Relaxed structures from a DFT study of an ordered monolayer of the thiol C12H23F3S (R-SH → RS* + ½ H2, R = 12,12,12-trifluorododecyl) on bare Co(0001)

They can include metastable forms, forms that only their symmetry keeps from distorting, and reference structures, such as a clean host or a free molecule. Many lattices were held, and may come from another functional. Learned potentials proposed many of the starting structures, and made any amorphous part.

A slab (12 C, 16 Co, 3 F, 22 H and 1 S atoms, net moment 26.2 μB), relaxed in rev-vdW-DF2 with the first 8 atoms held:
54
Lattice="2.4633 4.2666 0 -4.9267 0 0 0 0 42" pbc="T T F"
Co -2.463 1.422 1
Co 0 1.422 1
Co -1.232 3.555 1
Co 1.232 3.555 1
Co -3.695 0.711 3.001
Co -1.232 0.711 3.001
Co -2.463 2.844 3.001
Co 0 2.844 3.001
Co -2.465 1.426 5.03
Co 0.008 1.429 5.031
Co -1.232 3.557 5.044
Co 1.234 3.551 5.022
Co -1.226 0.712 6.935
Co -3.688 0.739 6.992
Co -2.492 2.822 7.002
Co 0.02 2.847 6.995
S -1.255 3.489 8.695
H -0.076 1.774 9.96
C -0.566 2.715 10.258
H 1.255 3.86 10.281
H -1.445 2.489 10.886
C 0.391 3.675 10.947
H -2.575 0.385 11.09
H -3.553 2.168 12.163
C 0.869 3.144 12.303
H -4.694 0.038 12.39
H -0.008 2.939 12.949
C 1.811 4.106 13.026
H -1.157 0.817 13.151
H -2.161 2.613 14.274
C -2.661 3.595 14.394
H -3.29 0.473 14.505
H 1.376 3.401 15.025
C -4.186 0.286 15.127
H 0.243 1.269 15.24
H -0.786 3.065 16.393
C -1.291 4.045 16.504
H -1.924 0.928 16.651
H -2.191 3.85 17.119
C -2.834 0.74 17.253
H -3.338 1.723 17.351
H 0.546 3.53 18.548
C -2.44 0.235 18.641
H -0.621 1.395 18.866
H -3.355 0.031 19.228
C -1.561 1.215 19.419
H -2.078 2.188 19.489
C -1.252 0.694 20.824
H 1.792 4.027 20.784
F 0.764 1.934 21.102
H -2.179 0.477 21.372
C -0.465 1.647 21.67
F -1.1 2.856 21.834
F -0.212 1.161 22.911

A slab (12 C, 16 Co, 3 F, 22 H and 1 S atoms, net moment 26 μB), relaxed in rev-vdW-DF2 with the first 8 atoms held:
54
Lattice="-4.9267 0 0 0 -4.2666 0 0 0 42" pbc="T T F"
Co -2.463 -2.844 1
Co 0 -2.844 1
Co -3.695 -0.711 1
Co -1.232 -0.711 1
Co -3.695 -3.555 3.001
Co -1.232 -3.555 3.001
Co -2.463 -1.422 3.001
Co 0 -1.422 3.001
Co -2.456 -2.843 5.029
Co -0.002 -2.842 5.026
Co -3.694 -0.716 5.028
Co -1.233 -0.716 5.05
Co -3.69 -3.541 6.939
Co -1.222 -3.549 6.989
Co -4.9 -1.434 7.002
Co -2.499 -1.433 7.006
S -1.295 -0.7 8.697
H -2.196 -3.126 10.001
H -4.659 -2.878 10.211
C -1.57 -3.994 10.267
C -0.248 -3.58 10.893
H -2.142 -0.402 10.927
H -4.522 -0.201 10.992
H -1.11 -2.052 12.169
C -0.455 -2.937 12.268
H -3.544 -1.793 12.326
H -1.002 -3.644 12.923
H -3.412 -3.408 13.032
C -4.08 -2.529 12.957
C -4.306 -1.941 14.35
H -0.054 -1.066 14.274
H -2.494 -0.762 14.467
H -4.846 -2.684 14.972
H -2.337 -2.393 15.128
C -3.024 -1.528 15.069
H -3.97 -0.119 16.411
C -3.278 -0.982 16.473
H -1.487 -4.043 16.631
H -3.81 -1.751 17.068
C -2.012 -0.56 17.215
H -1.313 -1.417 17.269
H -3.009 -3.463 18.565
C -2.295 -0.041 18.623
H -0.549 -3.046 18.81
H -2.812 -0.828 19.203
C -1.042 -3.859 19.374
H -0.319 -0.421 19.427
H -2.111 -2.54 20.726
C -1.388 -3.368 20.781
F -4.345 -2.018 20.832
H -1.865 -4.161 21.38
C -0.222 -2.86 21.585
F -4.325 -3.842 22.045
F -0.632 -2.144 22.67

A slab (12 C, 16 Co, 3 F, 22 H and 1 S atoms, net moment 26.2 μB), relaxed in rev-vdW-DF2 with the first 8 atoms held:
54
Lattice="2.4633 4.2666 0 -4.9267 0 0 0 0 42" pbc="T T F"
Co -2.463 1.422 1
Co 0 1.422 1
Co -1.232 3.555 1
Co 1.232 3.555 1
Co -3.695 0.711 3.001
Co -1.232 0.711 3.001
Co -2.463 2.844 3.001
Co 0 2.844 3.001
Co -2.455 1.423 5.025
Co -0.005 1.425 5.041
Co -1.225 3.547 5.031
Co 1.233 3.557 5.022
Co -3.697 0.709 6.932
Co -1.245 0.7 6.998
Co -2.485 2.853 6.965
Co 0.024 2.853 7.008
S -1.093 2.063 8.722
H -4.643 0.405 9.854
C -0.263 1.295 10.21
H -3.437 2.541 10.249
H -1.094 0.966 10.857
C 0.643 2.29 10.914
H 0.091 3.234 11.088
H -3.263 0.775 12.085
C -3.772 1.745 12.25
H -1.939 2.894 12.327
H 0.293 1.522 12.91
C -2.821 2.7 12.968
H 1.608 3.681 13.098
H -1.869 1.197 14.203
C -2.365 2.18 14.33
H -0.525 3.318 14.448
H -3.254 1.985 14.961
C -1.423 3.128 15.068
H -1.917 4.113 15.19
H -0.498 1.621 16.316
C -0.998 2.602 16.438
H 0.839 3.739 16.613
H -1.902 2.403 17.047
C -0.076 3.546 17.207
H -3.037 0.263 17.321
H 0.824 2.038 18.476
C 0.305 3.011 18.586
H 2.128 4.157 18.854
H -0.616 2.797 19.16
C 1.18 3.969 19.392
H -1.796 0.676 19.478
H -2.877 2.482 20.735
C 1.471 3.416 20.788
F -3.903 0.377 21.114
H 0.536 3.189 21.32
C -0.213 0.085 21.662
F -0.845 1.293 21.837
F -2.443 3.842 22.897

A slab (12 C, 20 Co, 3 F, 22 H and 1 S atoms, net moment 32.3 μB), relaxed in rev-vdW-DF2 with the first 10 atoms held:
58
Lattice="-6.1583 -2.1333 0 0 -4.2666 0 0 0 42" pbc="T T F"
Co -3.695 -4.978 1
Co -4.927 -2.844 1
Co -2.463 -2.844 1
Co 0 -2.844 1
Co -1.232 -0.711 1
Co -4.927 -5.689 3.001
Co -3.695 -3.555 3.001
Co -1.232 -3.555 3.001
Co -2.463 -1.422 3.001
Co 0 -1.422 3.001
Co -3.688 -4.977 5.033
Co -4.928 -2.843 5.03
Co -2.456 -2.837 5.029
Co -0.003 -2.838 5.027
Co -1.228 -0.71 5.062
Co -4.921 -5.684 6.951
Co -6.098 -3.571 7.015
Co -3.699 -3.55 6.952
Co -1.232 -3.547 6.992
Co -2.514 -1.437 7.015
S -1.173 -0.73 8.678
H -5.31 -5.004 9.682
H -4.841 -2.379 10.152
C -0.805 -4.122 10.28
H -1.507 -3.272 10.328
C -5.518 -5.81 10.412
H -1.07 -0.584 11.063
H -3.639 -3.948 11.402
C -5.243 -5.334 11.84
H -3.101 -1.328 11.755
C -3.826 -4.816 12.064
H -5.967 -4.539 12.112
H -5.437 -1.901 12.543
H -2.03 -2.96 13.166
H -1.424 -4.591 13.483
C -3.58 -4.428 13.521
C -2.192 -3.857 13.796
H -4.345 -3.689 13.835
H -3.743 -5.316 14.164
H -0.458 -1.986 14.941
H -5.972 -5.738 15.236
C -1.978 -3.495 15.264
C -0.602 -2.896 15.557
H -2.76 -2.78 15.585
H -2.123 -4.398 15.889
H -5.107 -3.119 16.772
H -4.404 -4.72 17.043
C -0.417 -2.55 17.032
H -1.221 -1.862 17.349
C -5.223 -4.051 17.353
H -0.558 -3.464 17.641
F -3.409 -2.144 18.343
C -5.11 -3.734 18.847
H -5.9 -3.023 19.145
C -3.794 -3.113 19.241
F -2.754 -3.998 19.3
H -5.242 -4.636 19.466
F -3.862 -2.507 20.466

A slab (12 C, 20 Co, 3 F, 22 H and 1 S atoms, net moment 32.3 μB), relaxed in rev-vdW-DF2 with the first 10 atoms held:
58
Lattice="-6.1583 -2.1333 0 0 -4.2666 0 0 0 42" pbc="T T F"
Co -3.695 -4.978 1
Co -4.927 -2.844 1
Co -2.463 -2.844 1
Co 0 -2.844 1
Co -1.232 -0.711 1
Co -4.927 -5.689 3.001
Co -3.695 -3.555 3.001
Co -1.232 -3.555 3.001
Co -2.463 -1.422 3.001
Co 0 -1.422 3.001
Co -6.157 -4.978 5.021
Co -3.684 -4.971 5.039
Co -4.913 -2.847 5.029
Co -1.23 -0.703 5.029
Co -2.465 -2.837 5.063
Co -4.951 -5.687 6.944
Co -6.141 -3.547 6.947
Co -3.738 -3.589 7.029
Co -1.199 -3.549 6.993
Co -2.438 -1.393 7.006
S -2.479 -2.898 8.705
H -5.787 -5.895 9.596
H -1.841 -4.725 10.132
C -1.69 -3.637 10.227
H -0.09 -2.175 10.223
C -0.225 -3.263 10.386
H -2.295 -3.263 11.069
H -3.771 -1.615 11.217
C -5.859 -5.781 11.771
H -4.285 -4.303 11.815
H -5.978 -2.604 11.925
C -4.399 -5.391 11.986
H -0.323 -3.165 12.55
H -1.789 -1.564 12.907
C -3.899 -1.479 13.386
H -2.333 -4.255 13.487
H -4.015 -2.568 13.553
C -2.45 -1.077 13.65
H -4.552 -5.26 14.138
H -6.02 -3.658 14.641
C -1.988 -1.431 15.062
H -0.42 -4.211 15.202
H -2.113 -2.519 15.229
C -0.543 -1.033 15.363
H -2.655 -0.939 15.798
H -4.14 -3.594 16.551
C -0.14 -1.389 16.793
H -0.228 -2.482 16.935
H -4.763 -1.996 16.98
C -4.888 -3.076 17.178
H -0.865 -0.942 17.493
F -2.254 -3.549 18.285
C -4.619 -3.371 18.656
H -4.772 -4.439 18.868
C -3.224 -3.025 19.106
F -3.003 -1.672 19.102
H -5.315 -2.811 19.304
F -2.958 -3.455 20.37

A slab (12 C, 20 Co, 3 F, 22 H and 1 S atoms, net moment 32.3 μB), relaxed in rev-vdW-DF2 with the first 10 atoms held:
58
Lattice="-6.1583 -2.1333 0 0 -4.2666 0 0 0 42" pbc="T T F"
Co -3.695 -4.978 1
Co -4.927 -2.844 1
Co -2.463 -2.844 1
Co 0 -2.844 1
Co -1.232 -0.711 1
Co -4.927 -5.689 3.001
Co -3.695 -3.555 3.001
Co -1.232 -3.555 3.001
Co -2.463 -1.422 3.001
Co 0 -1.422 3.001
Co -6.156 -4.971 5.046
Co -3.699 -4.974 5.019
Co -4.928 -2.834 5.042
Co -2.453 -2.842 5.024
Co -1.225 -0.701 5.04
Co -3.695 -3.562 6.95
Co -2.463 -1.428 6.947
Co -4.87 -5.68 7.008
Co -1.282 -3.547 7.01
Co -0.001 -1.404 6.999
S -6.114 -6.334 8.698
H -4.079 -4.152 9.724
H -0.337 -1.787 10.209
C -5.842 -3.034 10.271
H -3.741 -2.525 10.34
C -4.386 -3.412 10.489
H -0.048 -0.235 11.071
H -2.481 -0.984 11.498
C -4.183 -3.974 11.9
H -2.055 -3.596 11.954
H -4.872 -4.826 12.064
C -2.752 -4.426 12.185
H -4.473 -3.205 12.642
H -0.934 -1.995 13.305
C -2.558 -4.868 13.635
H -0.409 -0.347 13.675
H -3.299 -1.389 13.88
C -1.155 -1.12 13.947
H -2.79 -4.018 14.307
H -5.562 -5.102 15.112
H -4.969 -3.469 15.433
C -0.971 -1.504 15.414
C -5.744 -4.202 15.731
H -1.74 -2.248 15.7
H -1.159 -0.618 16.052
H -4.078 -1.825 16.952
C -5.576 -4.556 17.207
H -3.406 -4.481 17.24
C -4.216 -5.166 17.538
H -0.213 -3.129 17.507
H -5.741 -3.651 17.822
F -2.397 -2.81 18.525
C -4.106 -5.494 19.03
H -4.89 -1.948 19.32
C -2.785 -1.843 19.422
F -1.75 -0.952 19.477
H -4.247 -4.599 19.656
F -2.847 -2.445 20.648

A slab (12 C, 24 Co, 3 F, 22 H and 1 S atoms, net moment 39.1 μB), relaxed in rev-vdW-DF2 with the first 12 atoms held:
62
Lattice="-1.2317 6.3999 0 -4.9267 0 0 0 0 42" pbc="T T F"
Co -4.927 1.422 1
Co -2.463 1.422 1
Co -3.695 3.555 1
Co -1.232 3.555 1
Co -4.927 5.689 1
Co -2.463 5.689 1
Co -3.695 0.711 3.001
Co -1.232 0.711 3.001
Co -4.927 2.844 3.001
Co -2.463 2.844 3.001
Co -3.695 4.978 3.001
Co -1.232 4.978 3.001
Co -4.921 1.427 5.021
Co -2.459 1.425 5.036
Co -1.223 3.548 5.041
Co -4.914 5.686 5.033
Co -2.46 5.685 5.027
Co -3.694 3.561 5.058
Co -3.692 0.708 6.95
Co -1.222 0.713 6.947
Co -1.226 4.987 6.944
Co -4.937 2.82 7.013
Co -2.445 2.824 6.99
Co -3.689 5.019 7.026
S -3.942 3.704 8.77
H -1.217 5.774 9.199
H -1.077 3.394 9.997
C -5.164 4.092 10.136
C -5.638 5.529 10.162
H -4.78 6.223 10.235
H -1.497 1.055 10.45
H -4.631 3.828 11.065
H -2.554 5.064 11.185
C -1.698 5.755 11.307
C -0.98 0.789 11.394
H -5.047 1.481 11.477
H -2.905 2.748 11.817
H -1.221 5.481 12.269
H -2.79 0.307 12.476
C -1.921 0.984 12.581
C -2.418 2.416 12.754
H -1.552 3.091 12.9
H -4.365 4.388 13.295
H -1.407 0.668 13.51
H -4.268 1.917 13.76
C -3.382 2.56 13.929
C -3.846 3.992 14.189
H -2.965 4.647 14.334
H -2.901 2.17 14.845
H -5.841 5.877 14.818
H -0.703 3.413 15.261
C -4.766 4.088 15.404
C -5.27 5.502 15.687
H -4.42 6.19 15.821
F -1.171 1.099 16.243
H -4.235 3.699 16.293
H -2.12 4.893 16.801
C -1.229 5.531 16.935
C -0.489 0.509 17.288
F -4.398 1.364 17.61
H -5.609 5.151 17.814
F -1.35 0.496 18.349

A slab (12 C, 24 Co, 3 F, 22 H and 1 S atoms, net moment 38.4 μB), relaxed in rev-vdW-DF2 with the first 12 atoms held:
62
Lattice="-7.39 0 0 0 -4.2666 0 0 0 42" pbc="T T F"
Co -4.927 -2.844 1
Co -2.463 -2.844 1
Co 0 -2.844 1
Co -6.158 -0.711 1
Co -3.695 -0.711 1
Co -1.232 -0.711 1
Co -6.158 -3.555 3.001
Co -3.695 -3.555 3.001
Co -1.232 -3.555 3.001
Co -4.927 -1.422 3.001
Co -2.463 -1.422 3.001
Co 0 -1.422 3.001
Co -7.384 -2.854 5.026
Co -2.467 -2.853 5.016
Co -4.925 -2.847 5.041
Co -6.153 -0.715 5.044
Co -3.699 -0.712 5.045
Co -1.229 -0.717 5.021
Co -6.208 -3.554 7.005
Co -3.64 -3.559 7.004
Co -1.233 -3.568 6.951
Co -4.929 -1.429 6.999
Co -2.444 -1.443 6.952
Co -0.02 -1.435 6.955
S -4.844 -0.001 8.689
H -2.803 -2.115 9.535
H -2.165 -0.489 9.819
C -2.837 -1.261 10.241
C -4.255 -0.723 10.307
H -4.987 -1.508 10.561
H -0.922 -3.198 10.947
H -4.346 -4.166 11.035
H -0.226 -1.587 11.129
C -0.931 -2.302 11.597
C -2.334 -1.693 11.619
H -3.04 -2.427 12.058
H -2.343 -0.821 12.303
H -6.469 -4.242 12.411
H -5.717 -2.647 12.566
C -6.457 -3.327 13.035
C -0.447 -2.672 12.999
H -1.183 -3.356 13.468
H -0.438 -1.765 13.636
H -4.606 -0.976 13.917
H -3.871 -3.642 14.074
C -6.005 -3.675 14.452
C -4.622 -0.052 14.528
H -6.746 -0.085 14.917
H -6.015 -2.759 15.073
H -2.8 -1.944 15.446
H -2.064 -0.345 15.625
C -4.206 -0.384 15.961
C -2.821 -1.023 16.055
H -4.958 -1.057 16.413
H -4.233 -3.726 16.57
F -0.808 -2.886 16.682
C -2.455 -1.364 17.502
F -0.068 -1.052 17.609
C -1.08 -1.966 17.665
H -3.173 -2.094 17.912
H -2.496 -0.475 18.152
F -0.952 -2.617 18.864

A slab (12 C, 24 Co, 3 F, 22 H and 1 S atoms, net moment 39.1 μB), relaxed in rev-vdW-DF2 with the first 12 atoms held:
62
Lattice="-1.2317 6.3999 0 -4.9267 0 0 0 0 42" pbc="T T F"
Co -4.927 1.422 1
Co -2.463 1.422 1
Co -3.695 3.555 1
Co -1.232 3.555 1
Co -4.927 5.689 1
Co -2.463 5.689 1
Co -3.695 0.711 3.001
Co -1.232 0.711 3.001
Co -4.927 2.844 3.001
Co -2.463 2.844 3.001
Co -3.695 4.978 3.001
Co -1.232 4.978 3.001
Co -4.921 1.428 5.025
Co -2.457 1.418 5.025
Co -1.218 3.554 5.044
Co -4.919 5.685 5.037
Co -2.456 5.679 5.027
Co -3.696 3.559 5.055
Co -3.692 0.731 6.954
Co -1.227 0.71 6.951
Co -4.948 2.801 7.036
Co -2.463 2.831 6.954
Co -3.677 5.023 7.01
Co -1.22 4.981 6.981
S -4.935 4.207 8.73
H -2.166 6.233 9.326
H -2.06 3.808 9.937
C -1.216 4.487 10.138
C -1.675 5.926 10.274
H -4.503 0.2 10.404
H -2.476 1.402 10.615
H -5.61 4.142 11.041
H -3.511 5.39 11.274
C -2.666 6.088 11.426
C -1.969 1.112 11.558
H -1.121 1.813 11.675
H -3.963 3.007 11.989
H -2.19 5.787 12.381
H -3.777 0.565 12.613
C -2.927 1.264 12.738
C -3.463 2.681 12.923
H -2.616 3.379 13.069
H -5.472 4.587 13.461
H -2.416 0.949 13.669
H -5.291 2.122 13.938
C -4.428 2.796 14.102
C -4.937 4.214 14.357
H -4.078 4.898 14.497
H -3.929 2.426 15.017
H -2.03 6.069 15.013
H -1.788 3.603 15.427
C -0.931 4.286 15.574
C -1.445 5.693 15.873
H -5.526 6.387 16.003
F -2.279 1.271 16.472
H -5.32 3.895 16.459
H -3.205 5.062 17.002
C -2.317 5.704 17.131
C -1.579 0.676 17.503
F -0.563 1.535 17.819
H -1.758 5.32 18
F -2.426 0.646 18.575
